Relaxed surfaces of PbZnB2O6 (R-3)

Miller indices refer to the conventional cell with roughly a = 4.8 Å, c = 15.2 Å. A slab's termination, or an adsorbate's site, needn't be the most stable one. Unless it was free, the lattice is the bulk crystal's, which may come from another functional.

A (10-14) slab (8 B, 24 O, 4 Pb and 4 Zn atoms), relaxed in HSE06 with the first 20 atoms held:
40
Lattice="4.7977 0 0 0 7.5047 0 0 0 24.4937" pbc="T T F"
O 1.762 2.334 10.074
O 3.16 6.102 10.13
Pb 4.775 1.341 10.796
Zn 0.036 5.09 10.83
O 1.038 6.936 10.805
B 2.406 3.252 10.872
O 3.784 3.287 10.854
B 2.412 6.974 10.886
O 1.69 4.128 11.646
O 3.039 0.388 11.689
O 0.709 1.68 12.848
O 4.157 5.42 12.804
O 3.413 2.521 13.64
B 4.79 2.556 13.622
B 4.785 6.339 13.608
Zn 2.362 0.718 13.664
Pb 2.421 4.467 13.697
O 1.361 6.377 13.689
O 0.637 3.473 14.42
O 4.037 7.21 14.364
O 4.059 6.773 7.161
O 0.838 2.989 7.251
O 1.337 0.167 7.917
B 4.756 0.158 7.934
B 0.115 3.881 7.894
O 3.508 3.907 7.856
Zn 2.337 2.118 8.088
Pb 2.487 5.804 8.118
O 0.694 4.875 8.738
O 4.053 1.03 8.767
O 3.144 4.778 15.727
O 1.705 0.933 15.756
Pb 4.71 0.004 16.375
Zn 0.062 3.69 16.405
B 2.283 1.927 16.6
O 3.688 1.901 16.638
O 1.061 5.641 16.577
B 2.44 5.65 16.559
O 1.561 2.819 17.243
O 3.138 6.54 17.333
